Relaxed crystal structures

Fe11O16 (Cm), relaxed in r2SCAN+U:
{"group": "Cm", "cell": {"a": 10.373, "b": 5.963, "c": 10.389, "beta": 109.98}, "sites": [["Fe", "2a", 0, 0, 0], ["Fe", "2a", 0.0549, 0, 0.6818], ["Fe", "2a", 0.1293, 0, 0.3812], ["Fe", "2a", 0.3105, 0, 0.9346], ["Fe", "2a", 0.564, 0, 0.1893], ["Fe", "2a", 0.6212, 0, 0.8691], ["Fe", "2a", 0.8135, 0, 0.4435], ["Fe", "4b", 0.3086, 0.2545, 0.6803], ["Fe", "4b", 0.3148, 0.2505, 0.1908], ["O", "2a", 0.1898, 0, 0.5834], ["O", "2a", 0.1951, 0, 0.0596], ["O", "2a", 0.4261, 0, 0.8134], ["O", "2a", 0.4284, 0, 0.2785], ["O", "2a", 0.6888, 0, 0.0656], ["O", "2a", 0.706, 0, 0.5706], ["O", "2a", 0.9212, 0, 0.304], ["O", "2a", 0.9342, 0, 0.8088], ["O", "4b", 0.1908, 0.2362, 0.8131], ["O", "4b", 0.1912, 0.2678, 0.3001], ["O", "4b", 0.4293, 0.2753, 0.5738], ["O", "4b", 0.4324, 0.2381, 0.06]]}

Fe11O16 (Pm), relaxed in r2SCAN+U:
{"group": "Pm", "cell": {"a": 5.947, "b": 5.981, "c": 8.416, "beta": 89.99}, "sites": [["Fe", "1b", 0, 0.5, 0.245], ["Fe", "1b", 0.5065, 0.5, 0.4951], ["Fe", "1a", 0.5018, 0, 0.7534], ["Fe", "2c", 0.5018, 0.239, 0.124], ["Fe", "2c", 0.0033, 0.2493, 0.6256], ["Fe", "1b", 0.2448, 0.5, 0.8748], ["Fe", "1b", 0.7626, 0.5, 0.875], ["Fe", "1a", 0.2498, 0, 0.369], ["Fe", "1a", 0.7583, 0, 0.3662], ["O", "1a", 0.2852, 0, 0.1363], ["O", "1a", 0.7269, 0, 0.1399], ["O", "2c", 0.0042, 0.28, 0.8526], ["O", "1b", 0.2667, 0.5, 0.1169], ["O", "1b", 0.7391, 0.5, 0.1137], ["O", "2c", 0.9935, 0.2484, 0.3844], ["O", "1b", 0.2435, 0.5, 0.6241], ["O", "1b", 0.7631, 0.5, 0.628], ["O", "2c", 0.5136, 0.2456, 0.3674], ["O", "1a", 0.2408, 0, 0.6183], ["O", "1a", 0.7635, 0, 0.6164], ["O", "2c", 0.5034, 0.2657, 0.8774]]}

Fe11O16 (Pm), relaxed in HSE06:
{"group": "Pm", "cell": {"a": 5.925, "b": 5.968, "c": 8.392, "beta": 89.99}, "sites": [["Fe", "1b", 0, 0.5, 0.245], ["Fe", "1b", 0.5063, 0.5, 0.4947], ["Fe", "1a", 0.502, 0, 0.7535], ["Fe", "2c", 0.5016, 0.2381, 0.125], ["Fe", "2c", 0.0032, 0.2496, 0.6261], ["Fe", "1b", 0.2445, 0.5, 0.8748], ["Fe", "1b", 0.7627, 0.5, 0.875], ["Fe", "1a", 0.2479, 0, 0.3692], ["Fe", "1a", 0.7606, 0, 0.3659], ["O", "1a", 0.2856, 0, 0.1374], ["O", "1a", 0.7263, 0, 0.1408], ["O", "2c", 0.0041, 0.2811, 0.852], ["O", "1b", 0.2661, 0.5, 0.1168], ["O", "1b", 0.7396, 0.5, 0.1138], ["O", "2c", 0.9939, 0.2495, 0.3846], ["O", "1b", 0.244, 0.5, 0.6239], ["O", "1b", 0.7625, 0.5, 0.6277], ["O", "2c", 0.5128, 0.246, 0.3677], ["O", "1a", 0.2407, 0, 0.6187], ["O", "1a", 0.7635, 0, 0.6167], ["O", "2c", 0.5033, 0.2651, 0.8776]]}

BiFe10O16 (C2/m), relaxed in r2SCAN+U:
{"group": "C2/m", "cell": {"a": 10.69, "b": 6.074, "c": 10.347, "beta": 110.24}, "sites": [["Bi", "2a", 0, 0, 0], ["Fe", "2b", 0, 0.5, 0], ["Fe", "2c", 0, 0, 0.5], ["Fe", "4e", 0.25, 0.25, 0], ["Fe", "4f", 0.25, 0.25, 0.5], ["Fe", "4i", 0.2537, 0, 0.754], ["Fe", "4i", 0.4375, 0, 0.3124], ["O", "4i", 0.1371, 0, 0.4111], ["O", "4i", 0.1476, 0, 0.8838], ["O", "4i", 0.3685, 0, 0.6262], ["O", "4i", 0.3734, 0, 0.1191], ["O", "8j", 0.1274, 0.24, 0.6237], ["O", "8j", 0.141, 0.2723, 0.1197]]}

Fe2O3 (R-3), relaxed in r2SCAN+U:
{"group": "R-3", "cell": {"a": 5.116, "c": 14.106}, "sites": [["Fe", "3a", 0, 0, 0], ["Fe", "3b", 0, 0, 0.5], ["Fe", "6c", 0, 0, 0.3008], ["O", "18f", 0.3114, 0.0147, 0.409]]}

Fe2O3 (C2/m), relaxed in r2SCAN+U:
{"group": "C2/m", "cell": {"a": 5.226, "b": 8.92, "c": 5.031, "beta": 109.8}, "sites": [["Fe", "2b", 0, 0.5, 0], ["Fe", "2c", 0, 0, 0.5], ["Fe", "4h", 0, 0.327, 0.5], ["O", "4i", 0.2846, 0, 0.2619], ["O", "8j", 0.2495, 0.3446, 0.2804]]}

Fe2O3 (P-31c), relaxed in r2SCAN+U:
{"group": "P-31c", "cell": {"a": 5.11, "c": 9.464}, "sites": [["Fe", "2b", 0, 0, 0], ["Fe", "2c", "1/3", "2/3", 0.25], ["Fe", "4f", "1/3", "2/3", 0.9548], ["O", "12i", 0.3209, 0.3561, 0.1133]]}

Fe2O3 (P1), relaxed in r2SCAN+U:
{"group": "P1", "cell": {"a": 5.546, "b": 5.542, "c": 44.288, "alpha": 54.88, "beta": 54.87, "gamma": 54.84}, "sites": [["Fe", "1a", 0.98, 0.98, 0.9975], ["Fe", "1a", 0.2022, 0.1886, 0.0219], ["Fe", "1a", 0.4805, 0.4753, 0.0609], ["Fe", "1a", 0.712, 0.6968, 0.0815], ["Fe", "1a", 0.0183, 0.0111, 0.1182], ["Fe", "1a", 0.3107, 0.3069, 0.1576], ["Fe", "1a", 0.5146, 0.5069, 0.1816], ["Fe", "1a", 0.7113, 0.7072, 0.2068], ["Fe", "1a", 0.011, 0.0066, 0.2447], ["Fe", "1a", 0.3122, 0.307, 0.2823], ["Fe", "1a", 0.51, 0.5062, 0.3074], ["Fe", "1a", 0.7094, 0.7053, 0.3325], ["Fe", "1a", 0.0103, 0.0064, 0.3701], ["Fe", "1a", 0.3108, 0.3061, 0.4079], ["Fe", "1a", 0.5094, 0.5053, 0.433], ["Fe", "1a", 0.7086, 0.7047, 0.458], ["Fe", "1a", 0.0094, 0.0056, 0.4957], ["Fe", "1a", 0.31, 0.3053, 0.5334], ["Fe", "1a", 0.5085, 0.5046, 0.5585], ["Fe", "1a", 0.7077, 0.7039, 0.5835], ["Fe", "1a", 0.0084, 0.0047, 0.6212], ["Fe", "1a", 0.3091, 0.3047, 0.6589], ["Fe", "1a", 0.5077, 0.5037, 0.684], ["Fe", "1a", 0.7065, 0.7031, 0.7091], ["Fe", "1a", 0.0079, 0.0043, 0.7466], ["Fe", "1a", 0.3081, 0.3028, 0.7845], ["Fe", "1a", 0.5054, 0.5026, 0.8097], ["Fe", "1a", 0.7073, 0.7025, 0.8341], ["Fe", "1a", 0.0058, 0.0025, 0.8728], ["Fe", "1a", 0.3144, 0.3028, 0.9103], ["Fe", "1a", 0.5195, 0.5117, 0.9326], ["Fe", "1a", 0.6939, 0.6947, 0.9629], ["O", "1a", 0.7957, 0.0962, 0.0448], ["O", "1a", 0.3992, 0.7903, 0.0094], ["O", "1a", 0.1023, 0.4041, 0.0899], ["O", "1a", 0.3007, 0.8982, 0.0693], ["O", "1a", 0.6154, 0.2848, 0.1057], ["O", "1a", 0.9092, 0.5906, 0.0299], ["O", "1a", 0.7287, 0.1191, 0.1691], ["O", "1a", 0.4065, 0.7281, 0.1331], ["O", "1a", 0.1235, 0.4006, 0.2099], ["O", "1a", 0.2885, 0.8935, 0.1956], ["O", "1a", 0.6167, 0.284, 0.2308], ["O", "1a", 0.8983, 0.6148, 0.1548], ["O", "1a", 0.7306, 0.1179, 0.2944], ["O", "1a", 0.4043, 0.7249, 0.2591], ["O", "1a", 0.1213, 0.3998, 0.3356], ["O", "1a", 0.289, 0.8934, 0.321], ["O", "1a", 0.615, 0.2833, 0.3564], ["O", "1a", 0.897, 0.6109, 0.2802], ["O", "1a", 0.7295, 0.1172, 0.4199], ["O", "1a", 0.4034, 0.7246, 0.3846], ["O", "1a", 0.1204, 0.399, 0.4611], ["O", "1a", 0.288, 0.8924, 0.4465], ["O", "1a", 0.6142, 0.2825, 0.4819], ["O", "1a", 0.8961, 0.6104, 0.4057], ["O", "1a", 0.7286, 0.1164, 0.5455], ["O", "1a", 0.4025, 0.7238, 0.5101], ["O", "1a", 0.1196, 0.3982, 0.5866], ["O", "1a", 0.2872, 0.8916, 0.5721], ["O", "1a", 0.6133, 0.2817, 0.6074], ["O", "1a", 0.8952, 0.6096, 0.5313], ["O", "1a", 0.7277, 0.1155, 0.671], ["O", "1a", 0.4017, 0.7229, 0.6356], ["O", "1a", 0.1186, 0.3976, 0.7121], ["O", "1a", 0.2862, 0.8909, 0.6976], ["O", "1a", 0.6122, 0.281, 0.733], ["O", "1a", 0.8943, 0.6087, 0.6568], ["O", "1a", 0.727, 0.1154, 0.7964], ["O", "1a", 0.4004, 0.7222, 0.7612], ["O", "1a", 0.1176, 0.3966, 0.8377], ["O", "1a", 0.2856, 0.8896, 0.8232], ["O", "1a", 0.6124, 0.279, 0.8586], ["O", "1a", 0.8933, 0.6078, 0.7823], ["O", "1a", 0.7235, 0.1135, 0.9222], ["O", "1a", 0.4032, 0.7227, 0.8863], ["O", "1a", 0.1121, 0.3982, 0.9658], ["O", "1a", 0.2857, 0.8932, 0.9476], ["O", "1a", 0.5968, 0.2898, 0.9841], ["O", "1a", 0.9007, 0.6043, 0.9081]]}

Fe11O16 (Cmc21), relaxed in r2SCAN+U:
{"group": "Cmc2_1", "cell": {"a": 5.944, "b": 10.251, "c": 19.071}, "sites": [["Fe", "4a", 0, 0.4963, 0], ["Fe", "8b", 0.2433, 0.2512, 0.0011], ["Fe", "4a", 0, -0.0011, 0.0959], ["Fe", "4a", 0, 0.6642, 0.1527], ["Fe", "4a", 0, 0.1669, 0.2419], ["Fe", "8b", 0.2499, 0.9145, 0.2399], ["Fe", "4a", 0, 0.6639, 0.3384], ["Fe", "4a", 0, -0.0013, 0.4051], ["Fe", "4a", 0, 0.3299, 0.3693], ["O", "4a", 0, 0.6663, 0.0542], ["O", "4a", 0, 0.1648, 0.051], ["O", "8b", 0.2478, 0.9166, 0.0505], ["O", "4a", 0, 0.8426, 0.1802], ["O", "8b", 0.2333, 0.0759, 0.1808], ["O", "4a", 0, 0.332, 0.1929], ["O", "4a", 0, 0.9982, 0.3023], ["O", "4a", 0, 0.4917, 0.3036], ["O", "8b", 0.2486, 0.2494, 0.3014], ["O", "4a", 0, 0.6673, 0.4382], ["O", "4a", 0, 0.1757, 0.4344], ["O", "8b", 0.2622, 0.913, 0.4362]]}

BiFe12O19 (Ama2), relaxed in r2SCAN+U:
{"group": "Ama2", "cell": {"a": 22.896, "b": 10.359, "c": 5.926}, "sites": [["Bi", "4b", 0.25, 0.2, 0.4031], ["Fe", "4a", 0, 0, -0.0036], ["Fe", "4b", 0.25, 0.9981, 0.0031], ["Fe", "8c", 0.1079, 0.0819, 0.2527], ["Fe", "8c", 0.1099, 0.0826, 0.7481], ["Fe", "8c", 0.1878, 0.3371, 0.9851], ["Fe", "8c", 0.1076, 0.3308, 0.5018], ["Fe", "8c", 0.0276, 0.3319, -0.0007], ["O", "4b", 0.25, 0.1788, 0.035], ["O", "4b", 0.25, 0.3911, 0.2459], ["O", "4b", 0.25, 0.404, 0.7739], ["O", "8c", 0.1547, 0.9978, 0.0016], ["O", "8c", 0.1517, 0.0019, 0.4991], ["O", "8c", 0.0534, 0.4221, 0.7304], ["O", "8c", 0.0546, 0.421, 0.2685], ["O", "8c", 0.0546, 0.1532, 0.0009], ["O", "8c", 0.0578, 0.1656, 0.4989], ["O", "8c", 0.1549, 0.2448, 0.2621], ["O", "8c", 0.1511, 0.2472, 0.7453]]}
